Relaxed surfaces of Bi4Y2Mg2NiCu (R3m)

Miller indices refer to the conventional cell with roughly a = 4.3 Å, c = 43.4 Å. A slab's termination, or an adsorbate's site, needn't be the most stable one. Unless it was free, the lattice is the bulk crystal's, which may come from another functional.

A (01-18) slab (24 Bi, 6 Cu, 12 Mg, 6 Ni and 12 Y atoms), relaxed in RPBE with the first 38 atoms held:
60
Lattice="9.0497 0 0 0 18.1893 0 0 0 24.9257" pbc="T T F"
Ni 0.001 2.388 6.859
Cu 4.52 15.772 6.933
Bi 2.238 11.394 7.804
Bi 6.814 11.389 7.789
Bi 2.383 2.273 7.925
Bi 6.668 2.27 7.925
Bi 2.27 6.899 7.865
Bi 6.781 6.896 7.881
Bi 2.076 15.936 7.968
Bi 6.965 15.934 7.963
Mg 4.53 13.267 8.123
Mg 9.047 13.382 8.077
Mg 0 0.157 8.21
Y 0.002 4.66 8.172
Y 4.523 4.735 8.18
Y 0.002 9.121 8.162
Y 4.524 9.159 8.158
Mg 4.523 18.18 8.175
Ni 2.262 0.024 9.611
Ni 6.787 0.024 9.611
Cu 2.262 13.661 9.607
Cu 6.787 13.661 9.607
Mg 2.262 11.21 11.078
Mg 6.787 11.21 11.078
Bi 0 0.002 11.191
Bi 4.525 0.002 11.191
Bi 0 4.611 11.235
Bi 4.525 4.611 11.235
Y 2.262 6.88 11.231
Y 6.787 6.88 11.231
Bi 0 9.131 11.215
Bi 4.525 9.131 11.215
Bi 0 13.725 11.248
Bi 4.525 13.725 11.248
Mg 2.262 15.997 11.247
Mg 6.787 15.997 11.247
Y 2.262 2.383 11.266
Y 6.787 2.383 11.266
Ni 0 16 12.813
Ni 4.524 16.001 12.811
Cu 4.534 11.375 12.884
Cu 9.038 11.374 12.885
Mg 0.067 8.687 14.088
Mg 4.456 8.695 14.091
Y 4.608 0.211 14.33
Y 8.964 0.207 14.331
Y 0.088 4.586 14.296
Y 4.436 4.584 14.297
Mg 4.556 13.777 14.306
Mg 9.019 13.778 14.304
Bi 2.263 16.046 14.472
Bi 6.784 16 14.458
Bi 2.261 2.318 14.603
Bi 6.786 2.452 14.587
Bi 2.264 6.842 14.636
Bi 2.262 11.351 14.557
Bi 6.787 11.636 14.567
Bi 6.785 6.704 14.683
Cu 6.787 9.2 15.392
Ni 2.263 13.696 15.544

A (01-18) slab (24 Bi, 6 Cu, 12 Mg, 6 Ni and 12 Y atoms), relaxed in RPBE with the first 38 atoms held:
60
Lattice="9.0497 0 0 0 18.1893 0 0 0 24.9257" pbc="T T F"
Ni 2.263 13.678 6.882
Cu 6.788 9.206 7.049
Bi 6.786 6.708 7.75
Bi 2.262 2.312 7.822
Bi 6.787 2.444 7.839
Bi 2.265 6.837 7.793
Bi 2.263 11.343 7.898
Bi 6.788 11.629 7.908
Bi 2.263 16.032 7.95
Bi 6.785 15.992 7.966
Y 4.608 0.199 8.099
Y 8.965 0.196 8.099
Y 0.086 4.581 8.13
Y 4.439 4.58 8.129
Mg 4.561 13.761 8.107
Mg 9.015 13.763 8.11
Mg 0.074 8.7 8.339
Mg 4.449 8.708 8.337
Cu 0 11.41 9.611
Cu 4.525 11.41 9.611
Ni 0 15.962 9.607
Ni 4.525 15.962 9.607
Bi 0 0.002 11.234
Bi 4.525 0.002 11.234
Y 2.262 2.383 11.159
Y 6.787 2.383 11.159
Bi 0 4.611 11.191
Bi 4.525 4.611 11.191
Y 2.262 6.88 11.195
Y 6.787 6.88 11.195
Bi 0 9.131 11.211
Bi 4.525 9.131 11.211
Bi 0 13.725 11.178
Bi 4.525 13.725 11.178
Mg 2.262 15.997 11.179
Mg 6.787 15.997 11.179
Mg 2.262 11.21 11.347
Mg 6.787 11.21 11.347
Ni 2.271 0.019 12.824
Ni 6.778 0.013 12.828
Cu 2.257 13.623 12.786
Cu 6.794 13.615 12.777
Mg 0 0.142 14.217
Y 4.525 4.729 14.246
Y -0.001 4.652 14.256
Y 0.004 9.117 14.263
Y 4.523 9.151 14.267
Mg 4.532 13.259 14.286
Mg 9.046 13.361 14.339
Mg 4.523 18.16 14.26
Bi 2.078 15.91 14.447
Bi 6.963 15.903 14.448
Bi 2.386 2.267 14.502
Bi 6.667 2.263 14.501
Bi 6.782 6.891 14.543
Bi 2.269 6.892 14.56
Bi 2.24 11.387 14.626
Bi 6.812 11.379 14.638
Cu 4.52 15.748 15.499
Ni 0.001 2.376 15.563

A (01-18) slab with H added as an adsorbate (24 Bi, 6 Cu, 1 H, 12 Mg, 6 Ni and 12 Y atoms), relaxed in RPBE with the first 38 atoms held:
61
Lattice="9.0497 0 0 0 18.1893 0 0 0 24.9257" pbc="T T F"
Ni 2.263 13.678 6.882
Cu 6.788 9.206 7.049
Bi 6.786 6.708 7.75
Bi 2.262 2.312 7.822
Bi 6.787 2.444 7.839
Bi 2.265 6.837 7.793
Bi 2.263 11.343 7.898
Bi 6.788 11.629 7.908
Bi 2.263 16.032 7.95
Bi 6.785 15.992 7.966
Y 4.608 0.199 8.099
Y 8.965 0.196 8.099
Y 0.086 4.581 8.13
Y 4.439 4.58 8.129
Mg 4.561 13.761 8.107
Mg 9.015 13.763 8.11
Mg 0.074 8.7 8.339
Mg 4.449 8.708 8.337
Cu 0 11.41 9.611
Cu 4.525 11.41 9.611
Ni 0 15.962 9.607
Ni 4.525 15.962 9.607
Bi 0 0.002 11.234
Bi 4.525 0.002 11.234
Y 2.262 2.383 11.159
Y 6.787 2.383 11.159
Bi 0 4.611 11.191
Bi 4.525 4.611 11.191
Y 2.262 6.88 11.195
Y 6.787 6.88 11.195
Bi 0 9.131 11.211
Bi 4.525 9.131 11.211
Bi 0 13.725 11.178
Bi 4.525 13.725 11.178
Mg 2.262 15.997 11.179
Mg 6.787 15.997 11.179
Mg 2.262 11.21 11.347
Mg 6.787 11.21 11.347
Ni 2.263 0.007 12.802
Ni 6.785 0.003 12.808
Cu 2.255 13.621 12.786
Cu 6.795 13.616 12.779
Y 4.521 4.705 14.243
Mg 4.521 0.014 14.263
Mg 0.001 0.211 14.275
Y 0.001 4.782 14.344
Y 0.004 9.129 14.262
Y 4.522 9.208 14.264
Mg 4.531 13.292 14.297
Mg 9.046 13.427 14.357
Bi 2.084 15.931 14.431
Bi 6.951 15.927 14.437
Bi 2.347 2.234 14.475
Bi 6.701 2.228 14.478
Bi 2.314 6.939 14.547
Bi 6.736 6.938 14.526
Bi 2.224 11.425 14.632
Bi 6.827 11.417 14.645
Cu 4.517 15.775 15.499
Ni 0 2.576 15.642
H 9.022 3.952 16.421

A (01-18) slab with H added as an adsorbate (24 Bi, 6 Cu, 1 H, 12 Mg, 6 Ni and 12 Y atoms), relaxed in RPBE with the first 38 atoms held:
61
Lattice="9.0497 0 0 0 18.1893 0 0 0 24.9257" pbc="T T F"
Ni 0.001 2.388 6.859
Cu 4.52 15.772 6.933
Bi 2.238 11.394 7.804
Bi 6.814 11.389 7.789
Bi 2.383 2.273 7.925
Bi 6.668 2.27 7.925
Bi 2.27 6.899 7.865
Bi 6.781 6.896 7.881
Bi 2.076 15.936 7.968
Bi 6.965 15.934 7.963
Mg 4.53 13.267 8.123
Mg 9.047 13.382 8.077
Mg 0 0.157 8.21
Y 0.002 4.66 8.172
Y 4.523 4.735 8.18
Y 0.002 9.121 8.162
Y 4.524 9.159 8.158
Mg 4.523 18.18 8.175
Ni 2.262 0.024 9.611
Ni 6.787 0.024 9.611
Cu 2.262 13.661 9.607
Cu 6.787 13.661 9.607
Mg 2.262 11.21 11.078
Mg 6.787 11.21 11.078
Bi 0 0.002 11.191
Bi 4.525 0.002 11.191
Bi 0 4.611 11.235
Bi 4.525 4.611 11.235
Y 2.262 6.88 11.231
Y 6.787 6.88 11.231
Bi 0 9.131 11.215
Bi 4.525 9.131 11.215
Bi 0 13.725 11.248
Bi 4.525 13.725 11.248
Mg 2.262 15.997 11.247
Mg 6.787 15.997 11.247
Y 2.262 2.383 11.266
Y 6.787 2.383 11.266
Cu 4.597 11.393 12.824
Ni 4.514 15.997 12.786
Ni 9.037 15.995 12.814
Cu 0.025 11.399 12.908
Mg 9.042 8.665 14.074
Mg 4.385 8.767 14.111
Y 4.584 0.225 14.329
Y 8.936 0.204 14.326
Y 0.062 4.597 14.297
Y 4.39 4.582 14.294
Mg 4.502 13.776 14.345
Bi 2.259 16.036 14.4
Bi 2.374 11.375 14.516
Mg 8.847 13.842 14.489
Bi 6.733 16.021 14.461
Bi 2.229 2.312 14.61
Bi 6.763 2.457 14.583
Bi 2.228 6.854 14.632
Bi 6.797 11.587 14.551
Bi 6.731 6.69 14.676
Cu 6.742 9.171 15.42
Ni 2.061 13.683 15.546
H 0.705 14.018 16.249

A (01-18) slab with H added as an adsorbate (24 Bi, 6 Cu, 1 H, 12 Mg, 6 Ni and 12 Y atoms), relaxed in RPBE with the first 38 atoms held:
61
Lattice="9.0497 0 0 0 18.1893 0 0 0 24.9257" pbc="T T F"
Ni 2.263 13.678 6.882
Cu 6.788 9.206 7.049
Bi 6.786 6.708 7.75
Bi 2.262 2.312 7.822
Bi 6.787 2.444 7.839
Bi 2.265 6.837 7.793
Bi 2.263 11.343 7.898
Bi 6.788 11.629 7.908
Bi 2.263 16.032 7.95
Bi 6.785 15.992 7.966
Y 4.608 0.199 8.099
Y 8.965 0.196 8.099
Y 0.086 4.581 8.13
Y 4.439 4.58 8.129
Mg 4.561 13.761 8.107
Mg 9.015 13.763 8.11
Mg 0.074 8.7 8.339
Mg 4.449 8.708 8.337
Cu 0 11.41 9.611
Cu 4.525 11.41 9.611
Ni 0 15.962 9.607
Ni 4.525 15.962 9.607
Bi 0 0.002 11.234
Bi 4.525 0.002 11.234
Y 2.262 2.383 11.159
Y 6.787 2.383 11.159
Bi 0 4.611 11.191
Bi 4.525 4.611 11.191
Y 2.262 6.88 11.195
Y 6.787 6.88 11.195
Bi 0 9.131 11.211
Bi 4.525 9.131 11.211
Bi 0 13.725 11.178
Bi 4.525 13.725 11.178
Mg 2.262 15.997 11.179
Mg 6.787 15.997 11.179
Mg 2.262 11.21 11.347
Mg 6.787 11.21 11.347
Ni 2.272 0.03 12.798
Ni 6.78 0.024 12.802
Cu 2.29 13.616 12.826
Cu 6.761 13.608 12.818
Mg 0.001 0.097 14.215
Y 4.524 4.691 14.245
Y 0.003 4.618 14.255
Y 0.006 9.036 14.258
Y 4.523 9.144 14.271
Mg 4.523 17.964 14.308
Mg 9.046 13.46 14.354
Bi 2.096 15.968 14.396
Bi 6.945 15.963 14.399
Bi 2.403 2.221 14.499
Bi 6.65 2.216 14.499
Bi 6.768 6.857 14.545
Bi 2.168 11.339 14.545
Bi 2.285 6.857 14.565
Bi 6.886 11.329 14.557
Mg 4.533 13.074 14.609
Ni 0.001 2.346 15.543
Cu 4.519 15.506 15.56
H 4.525 14.043 16.243
